Relaxed structures from a DFT study of S on As's site at the As core of the 30° Shockley partial in GaAs (F-43m)

They can include metastable forms and reference structures, such as a clean host or a free molecule. Learned potentials proposed many of the starting structures, and made any amorphous part.

The defect in the dipole's cell (As287Ga288S), relaxed in r2SCAN:
576
Lattice="21.4436 -19.6645 0.9696 20.3312 19.6645 -0.8532 0 0 16.0337" pbc="T T T"
As 12.494 9.4 -0.363
Ga 28.727 10.25 -0.278
As 17.187 6.125 -0.188
As 24.152 6.127 -0.152
Ga 19.508 6.937 -0.153
Ga 26.458 6.947 -0.203
As 19.489 9.394 -0.165
As 26.431 9.401 -0.205
Ga 14.827 10.21 -0.236
Ga 21.807 10.211 -0.158
As 14.857 12.672 -0.206
Ga 17.238 3.669 -0.121
Ga 24.216 3.673 -0.098
As 21.817 12.668 -0.121
Ga 17.188 13.484 -0.133
Ga 24.131 13.492 -0.147
As 24.17 15.947 -0.07
As 17.256 15.942 -0.045
Ga 19.588 16.775 -0.019
As 12.832 -0.44 0.079
Ga 15.114 0.386 0.073
Ga 26.862 -2.859 0.236
Ga 12.944 -2.881 0.286
As 31.644 -3.587 0.395
Ga 10.707 -6.18 0.517
Ga 31.625 -6.07 0.494
As 10.675 -3.75 0.506
As 8.395 -6.978 0.607
Ga 6.144 -2.873 0.713
As 6.3 -0.413 0.847
Ga 34 -2.81 0.862
Ga 4.025 0.42 0.982
As 41.226 -0.426 1.102
Ga 38.938 0.411 1.165
As 4.237 2.877 1.206
As 34.165 -0.368 1.286
Ga 6.595 3.674 1.26
As 6.644 6.136 1.368
Ga 34.49 3.748 1.508
As 34.528 6.19 1.54
Ga 8.987 6.923 1.543
Ga 11.329 10.249 1.613
As 11.353 2.752 1.662
As 32.191 2.994 1.678
As 13.665 6.09 1.715
Ga 29.909 7.003 1.676
As 29.892 9.442 1.698
Ga 13.695 3.616 1.787
As 27.622 6.138 1.792
Ga 15.995 6.921 1.8
As 15.992 9.385 1.781
As 22.965 9.395 1.843
Ga 18.318 10.203 1.835
Ga 25.276 10.214 1.808
As 25.275 12.669 1.843
As 18.426 2.853 1.903
As 25.381 2.856 1.91
Ga 20.738 3.669 1.916
Ga 27.679 3.681 1.851
As 20.678 6.123 1.859
Ga 22.991 6.939 1.852
As 18.34 12.663 1.873
Ga 20.661 13.485 1.892
As 23.219 -0.42 2.044
As 30.044 -0.409 1.954
Ga 25.52 0.402 2.007
As 20.718 15.943 1.977
Ga 23.037 16.778 1.957
As 16.271 -0.421 2.095
Ga 11.574 0.313 2.056
Ga 18.566 0.403 2.055
As 18.733 -16.79 2.212
Ga 21.047 -15.96 2.176
As 21.043 -3.686 2.186
Ga 16.396 -2.872 2.211
Ga 23.356 -2.872 2.189
As 21.111 -13.504 2.254
Ga 16.5 -12.668 2.315
Ga 23.432 -12.686 2.261
As 16.504 -10.219 2.337
As 23.453 -10.229 2.289
Ga 18.814 -9.405 2.292
Ga 25.779 -9.417 2.331
As 18.791 -6.953 2.273
As 25.771 -6.959 2.305
Ga 21.103 -6.139 2.256
As 14.101 -3.698 2.291
As 28.054 -3.68 2.283
Ga 30.374 -2.823 2.32
Ga 14.155 -6.148 2.351
Ga 28.096 -6.137 2.376
Ga 32.17 0.654 2.381
As 30.451 -10.263 2.479
Ga 11.876 -9.428 2.464
As 11.861 -6.987 2.495
As 32.794 -6.937 2.534
Ga 9.545 -2.933 2.547
Ga 7.25 -6.174 2.63
As 7.247 -3.722 2.698
Ga 35.135 -6.153 2.755
As 35.192 -3.694 2.845
Ga 37.547 -2.893 2.936
Ga 7.486 0.373 2.871
S 9.589 -0.623 2.969
As 2.855 -0.422 2.963
Ga 0.567 0.418 3.026
As 37.791 -0.438 3.15
Ga 35.508 0.365 3.252
As 7.785 2.81 3.266
As 35.617 2.854 3.464
Ga 10.152 3.575 3.602
As 10.157 6.063 3.585
Ga 33.38 6.993 3.563
As 12.492 9.396 3.644
Ga 31.085 3.849 3.692
As 31.051 6.263 3.683
Ga 12.485 6.918 3.692
Ga 28.736 10.225 3.725
As 14.917 2.833 3.833
As 28.842 2.861 3.843
As 17.182 6.118 3.82
Ga 26.463 6.948 3.802
As 19.486 9.389 3.842
As 26.431 9.399 3.801
Ga 14.823 10.212 3.772
As 14.846 12.678 3.804
As 21.914 2.852 3.93
Ga 17.239 3.662 3.885
Ga 24.217 3.67 3.908
As 24.157 6.124 3.854
Ga 19.504 6.933 3.854
Ga 21.804 10.207 3.85
As 21.814 12.664 3.886
Ga 17.178 13.484 3.879
Ga 24.128 13.486 3.863
As 24.168 15.943 3.941
Ga 22.057 0.4 4.037
Ga 28.915 0.38 3.979
As 17.236 15.943 3.974
Ga 19.565 16.775 3.992
As 12.762 -0.448 4.147
As 19.763 -0.419 4.053
As 26.629 -0.422 4.055
Ga 15.068 0.386 4.077
As 22.189 -16.784 4.174
Ga 17.579 -15.965 4.232
Ga 24.52 -15.956 4.181
As 17.576 -3.692 4.21
As 24.533 -3.693 4.217
Ga 19.876 -2.871 4.18
As 17.642 -13.506 4.302
As 24.588 -13.5 4.268
Ga 19.953 -12.685 4.265
Ga 26.923 -12.69 4.329
As 19.969 -10.228 4.293
As 26.953 -10.227 4.35
Ga 22.286 -9.412 4.289
As 15.329 -6.964 4.338
As 22.269 -6.957 4.269
Ga 17.633 -6.143 4.279
Ga 24.59 -6.147 4.293
Ga 12.948 -2.891 4.305
Ga 26.851 -2.868 4.251
As 13.049 -10.237 4.438
Ga 15.35 -9.411 4.352
As 29.3 -6.936 4.406
As 31.66 -3.585 4.399
Ga 29.288 -9.411 4.455
Ga 10.697 -6.184 4.516
Ga 31.63 -6.07 4.499
As 10.67 -3.736 4.546
As 8.392 -6.996 4.614
Ga 6.147 -2.893 4.747
Ga 34.04 -2.848 4.854
As 6.319 -0.432 4.88
Ga 32.254 0.649 4.865
Ga 4.031 0.421 4.971
As 41.163 -0.424 5.125
Ga 38.872 0.413 5.204
As 4.236 2.876 5.21
As 34.378 -0.434 5.281
Ga 6.594 3.666 5.263
As 6.644 6.131 5.365
Ga 34.51 3.752 5.486
As 34.536 6.191 5.548
As 32.227 2.974 5.642
Ga 8.985 6.922 5.55
Ga 11.327 10.249 5.62
As 11.379 2.769 5.694
As 13.672 6.102 5.726
Ga 29.903 7.005 5.715
As 29.892 9.439 5.72
Ga 13.714 3.635 5.801
Ga 27.671 3.683 5.83
As 27.616 6.138 5.801
Ga 16.002 6.927 5.808
As 15.994 9.389 5.787
Ga 18.32 10.202 5.843
Ga 25.269 10.197 5.817
As 30.242 -0.353 5.95
As 18.434 2.853 5.907
As 25.375 2.855 5.919
Ga 20.744 3.668 5.922
As 20.678 6.121 5.865
Ga 22.99 6.933 5.857
As 22.959 9.386 5.85
As 25.259 12.646 5.854
As 18.34 12.661 5.878
Ga 20.66 13.483 5.898
Ga 18.598 0.403 6.037
Ga 25.484 0.4 6.045
As 20.71 15.94 5.979
Ga 23.024 16.778 5.96
As 16.314 -0.428 6.055
As 23.195 -0.424 6.069
As 18.717 -16.788 6.224
Ga 21.034 -15.957 6.187
As 21.042 -3.688 6.2
Ga 16.419 -2.879 6.21
Ga 23.353 -2.875 6.201
Ga 11.629 0.352 6.205
As 21.104 -13.501 6.264
Ga 16.506 -12.667 6.321
Ga 23.425 -12.679 6.27
As 16.506 -10.219 6.349
As 23.453 -10.222 6.298
Ga 18.815 -9.406 6.303
Ga 25.78 -9.409 6.342
As 18.792 -6.955 6.287
As 25.777 -6.949 6.313
Ga 21.103 -6.141 6.268
As 14.132 -3.72 6.285
As 28.076 -3.66 6.287
Ga 30.402 -2.786 6.319
Ga 14.171 -6.169 6.35
Ga 28.106 -6.123 6.382
As 30.45 -10.264 6.485
Ga 11.886 -9.461 6.456
As 11.882 -7.03 6.464
As 32.79 -6.937 6.544
Ga 7.232 -6.213 6.64
Ga 9.535 -3.023 6.624
As 7.229 -3.775 6.722
Ga 35.129 -6.152 6.774
As 35.175 -3.691 6.88
As 2.838 -0.419 6.943
Ga 37.525 -2.88 6.956
Ga 0.561 0.422 7.009
Ga 7.344 0.425 6.957
As 9.517 -0.625 7.226
As 37.706 -0.419 7.203
Ga 35.409 0.444 7.34
As 7.757 2.846 7.289
As 35.597 2.903 7.487
Ga 10.152 3.592 7.616
As 10.153 6.075 7.594
Ga 33.376 6.985 7.576
Ga 31.086 3.728 7.68
As 31.07 6.179 7.684
Ga 12.486 6.927 7.7
As 12.493 9.402 7.651
Ga 28.726 10.225 7.736
As 14.946 2.846 7.84
As 28.813 2.884 7.843
As 17.193 6.129 7.828
Ga 26.457 6.937 7.814
As 26.428 9.388 7.811
Ga 14.827 10.21 7.78
As 14.854 12.672 7.81
Ga 28.999 0.439 7.915
As 21.913 2.851 7.941
Ga 17.258 3.676 7.891
Ga 24.217 3.67 7.918
As 24.15 6.122 7.864
Ga 19.512 6.938 7.862
As 19.487 9.393 7.851
Ga 21.804 10.206 7.859
As 21.806 12.661 7.896
Ga 17.184 13.484 7.884
Ga 24.117 13.478 7.87
As 24.139 15.932 7.945
As 26.698 -0.41 8.034
As 17.247 15.941 7.973
Ga 19.575 16.775 8
As 12.968 -0.464 8.111
As 19.737 -0.418 8.074
Ga 15.213 0.405 8.057
Ga 22.033 0.398 8.058
As 22.187 -16.783 8.178
Ga 17.577 -15.958 8.248
Ga 24.517 -15.952 8.187
As 17.571 -3.691 8.226
As 24.541 -3.684 8.225
Ga 19.872 -2.87 8.192
As 17.639 -13.501 8.316
As 24.586 -13.497 8.272
Ga 19.951 -12.682 8.277
Ga 26.924 -12.698 8.333
As 19.97 -10.226 8.305
Ga 22.287 -9.409 8.3
As 22.273 -6.953 8.28
Ga 17.627 -6.144 8.292
Ga 24.594 -6.14 8.301
Ga 12.992 -2.923 8.297
Ga 26.861 -2.859 8.253
As 26.953 -10.232 8.356
Ga 15.343 -9.418 8.365
As 15.323 -6.968 8.355
As 29.296 -6.936 8.415
As 31.644 -3.587 8.411
As 13.037 -10.236 8.459
Ga 29.285 -9.411 8.462
Ga 10.736 -6.308 8.499
Ga 31.625 -6.07 8.509
As 10.762 -3.901 8.499
As 8.396 -7.008 8.619
Ga 6.106 -2.901 8.742
Ga 34 -2.809 8.879
As 6.14 -0.429 8.887
Ga 3.902 0.443 8.994
As 41.204 -0.425 9.126
Ga 38.921 0.412 9.186
As 4.22 2.886 9.222
As 34.167 -0.367 9.305
Ga 6.588 3.682 9.287
As 6.638 6.142 9.383
Ga 34.49 3.75 9.531
As 34.527 6.192 9.569
Ga 8.984 6.931 9.562
Ga 11.329 10.252 9.629
As 11.427 2.808 9.681
As 32.19 2.995 9.698
As 13.689 6.128 9.73
Ga 29.908 6.999 9.694
As 29.893 9.436 9.718
As 9.585 -0.624 9.763
Ga 13.743 3.67 9.803
As 27.621 6.135 9.811
Ga 16.015 6.943 9.817
As 16 9.4 9.798
Ga 25.273 10.205 9.823
As 18.434 2.856 9.92
As 25.38 2.856 9.928
Ga 20.744 3.67 9.933
Ga 27.678 3.679 9.87
As 20.68 6.124 9.875
Ga 22.991 6.937 9.869
As 22.963 9.391 9.859
Ga 18.325 10.211 9.853
As 18.34 12.669 9.891
As 25.268 12.656 9.855
Ga 20.66 13.486 9.91
As 30.045 -0.409 9.972
Ga 11.776 0.39 10.04
Ga 25.517 0.402 10.028
As 20.709 15.943 9.995
Ga 23.025 16.776 9.976
As 16.298 -0.419 10.109
As 23.216 -0.42 10.067
Ga 18.586 0.406 10.073
As 18.725 -16.789 10.23
Ga 21.037 -15.956 10.195
As 21.044 -3.685 10.209
Ga 16.415 -2.872 10.227
Ga 23.356 -2.872 10.209
As 21.106 -13.501 10.272
Ga 16.5 -12.669 10.336
Ga 23.427 -12.682 10.281
As 23.451 -10.226 10.308
Ga 18.813 -9.406 10.313
Ga 25.777 -9.415 10.348
As 18.792 -6.953 10.297
As 25.77 -6.957 10.322
Ga 21.103 -6.139 10.277
As 14.127 -3.712 10.313
As 28.053 -3.679 10.3
Ga 30.374 -2.822 10.338
As 16.504 -10.22 10.361
Ga 14.163 -6.163 10.367
Ga 28.096 -6.136 10.393
Ga 9.568 -3.009 10.427
Ga 32.172 0.654 10.4
As 30.449 -10.257 10.493
Ga 11.881 -9.444 10.49
As 11.871 -7.008 10.52
As 32.794 -6.935 10.55
Ga 7.241 -6.195 10.638
As 7.257 -3.753 10.691
Ga 35.136 -6.152 10.773
Ga 7.498 0.405 10.771
As 35.191 -3.693 10.863
Ga 37.546 -2.892 10.957
As 2.817 -0.424 10.994
Ga 0.54 0.421 11.055
As 37.791 -0.438 11.177
Ga 35.507 0.365 11.276
As 7.804 2.824 11.274
As 35.617 2.854 11.485
Ga 10.181 3.597 11.613
As 10.163 6.081 11.594
Ga 33.377 7.005 11.592
Ga 31.085 3.851 11.712
As 31.05 6.266 11.704
Ga 12.493 6.932 11.709
As 12.496 9.407 11.661
Ga 28.738 10.235 11.742
As 17.191 6.128 11.838
Ga 26.464 6.952 11.82
As 26.434 9.404 11.818
Ga 14.827 10.22 11.79
As 14.85 12.683 11.822
As 14.932 2.855 11.85
As 21.913 2.854 11.95
As 28.842 2.863 11.862
Ga 17.251 3.672 11.903
Ga 24.216 3.671 11.926
As 24.158 6.126 11.872
Ga 19.511 6.939 11.872
As 19.491 9.395 11.859
Ga 21.808 10.212 11.867
As 21.82 12.669 11.902
Ga 17.182 13.488 11.898
Ga 24.135 13.491 11.876
As 24.184 15.948 11.945
Ga 28.915 0.381 11.997
As 17.24 15.945 11.994
Ga 19.57 16.776 12.016
As 12.792 -0.437 12.123
As 19.753 -0.416 12.085
As 26.629 -0.422 12.074
Ga 15.087 0.409 12.076
Ga 22.051 0.401 12.062
As 22.182 -16.782 12.191
Ga 24.514 -15.953 12.202
As 17.572 -3.687 12.238
As 24.533 -3.692 12.236
Ga 19.874 -2.868 12.202
Ga 17.578 -15.964 12.253
As 17.642 -13.506 12.323
As 24.586 -13.497 12.286
Ga 19.953 -12.684 12.286
Ga 26.92 -12.686 12.347
As 19.969 -10.228 12.314
Ga 22.286 -9.412 12.31
As 22.269 -6.957 12.29
Ga 17.628 -6.139 12.301
Ga 24.59 -6.146 12.312
Ga 12.94 -2.887 12.295
Ga 26.851 -2.867 12.27
As 26.953 -10.223 12.366
Ga 15.347 -9.406 12.376
As 15.324 -6.958 12.367
As 29.3 -6.934 12.423
As 31.66 -3.585 12.417
As 13.043 -10.221 12.478
Ga 29.288 -9.409 12.473
Ga 10.685 -6.136 12.506
Ga 31.631 -6.069 12.517
As 10.646 -3.677 12.505
As 8.392 -6.985 12.627
Ga 6.17 -2.889 12.738
As 6.385 -0.43 12.822
Ga 34.04 -2.848 12.873
Ga 4.082 0.415 12.95
Ga 32.254 0.649 12.884
As 41.17 -0.424 13.163
Ga 38.877 0.412 13.233
As 4.248 2.873 13.216
As 34.376 -0.434 13.302
Ga 6.602 3.672 13.274
As 6.649 6.136 13.377
Ga 34.51 3.754 13.506
As 34.536 6.194 13.569
Ga 8.99 6.926 13.567
Ga 11.329 10.251 13.639
As 11.397 2.806 13.688
As 32.228 2.975 13.66
As 13.682 6.12 13.742
Ga 29.904 7.017 13.734
As 29.889 9.456 13.741
Ga 13.719 3.656 13.817
Ga 27.671 3.688 13.848
As 27.618 6.145 13.819
Ga 16.009 6.939 13.825
As 16.001 9.398 13.804
Ga 25.274 10.211 13.834
As 18.428 2.855 13.93
As 25.375 2.858 13.937
Ga 20.74 3.669 13.943
As 20.679 6.123 13.884
Ga 22.992 6.938 13.875
As 22.964 9.393 13.868
Ga 18.326 10.21 13.86
As 18.349 12.667 13.896
As 25.272 12.662 13.868
Ga 20.67 13.49 13.915
As 30.242 -0.353 13.967
As 20.732 15.947 13.995
Ga 23.053 16.785 13.973
As 16.266 -0.416 14.094
As 23.193 -0.422 14.089
Ga 11.541 0.367 14.072
Ga 18.565 0.404 14.064
Ga 25.483 0.403 14.063
As 18.72 -16.788 14.244
Ga 21.037 -15.958 14.208
As 21.04 -3.687 14.22
Ga 16.391 -2.867 14.227
Ga 23.351 -2.874 14.22
As 21.107 -13.502 14.283
Ga 16.506 -12.664 14.34
Ga 23.428 -12.681 14.292
As 23.455 -10.223 14.317
Ga 18.814 -9.404 14.322
As 18.789 -6.952 14.306
As 25.779 -6.95 14.331
Ga 21.101 -6.14 14.286
As 14.097 -3.694 14.307
As 28.077 -3.66 14.305
Ga 30.403 -2.786 14.336
As 16.506 -10.216 14.37
Ga 25.782 -9.41 14.36
Ga 14.15 -6.143 14.369
Ga 28.108 -6.123 14.4
As 30.452 -10.261 14.502
Ga 11.868 -9.4 14.484
As 11.844 -6.951 14.498
As 32.792 -6.935 14.562
Ga 9.531 -2.85 14.571
Ga 7.244 -6.176 14.653
As 7.261 -3.74 14.722
Ga 35.131 -6.151 14.793
As 35.177 -3.691 14.898
Ga 7.503 0.405 14.88
Ga 37.528 -2.881 14.976
As 2.914 -0.415 14.958
Ga 0.616 0.416 15.029
As 9.647 -0.542 15.194
As 37.707 -0.42 15.226
As 7.755 2.844 15.291
Ga 35.411 0.442 15.359
As 35.601 2.901 15.502
Ga 10.131 3.582 15.61
As 10.156 6.07 15.608
Ga 33.372 6.999 15.589
Ga 31.086 3.732 15.696
As 31.07 6.184 15.699
Ga 12.484 6.923 15.718
Ga 29 0.441 15.931
As 14.925 2.836 15.859
As 28.814 2.886 15.859
As 26.7 -0.41 16.049
As 21.911 2.852 15.959
As 19.723 -0.417 16.091
Ga 22.024 0.399 16.075
As 22.202 -16.786 16.193
Ga 24.533 -15.963 16.201
As 17.555 -3.684 16.24
As 24.543 -3.685 16.241
Ga 19.86 -2.869 16.208
Ga 17.58 -15.959 16.266
As 17.642 -13.502 16.332
As 24.595 -13.505 16.289
Ga 19.953 -12.683 16.295
Ga 26.931 -12.702 16.35
As 19.972 -10.227 16.32
Ga 22.289 -9.41 16.317
As 22.275 -6.954 16.295
Ga 17.618 -6.137 16.306
Ga 24.595 -6.141 16.318
As 26.956 -10.235 16.374
Ga 15.339 -9.405 16.38
As 15.311 -6.955 16.368
As 29.297 -6.938 16.433
As 13.03 -10.216 16.468
Ga 29.288 -9.414 16.48
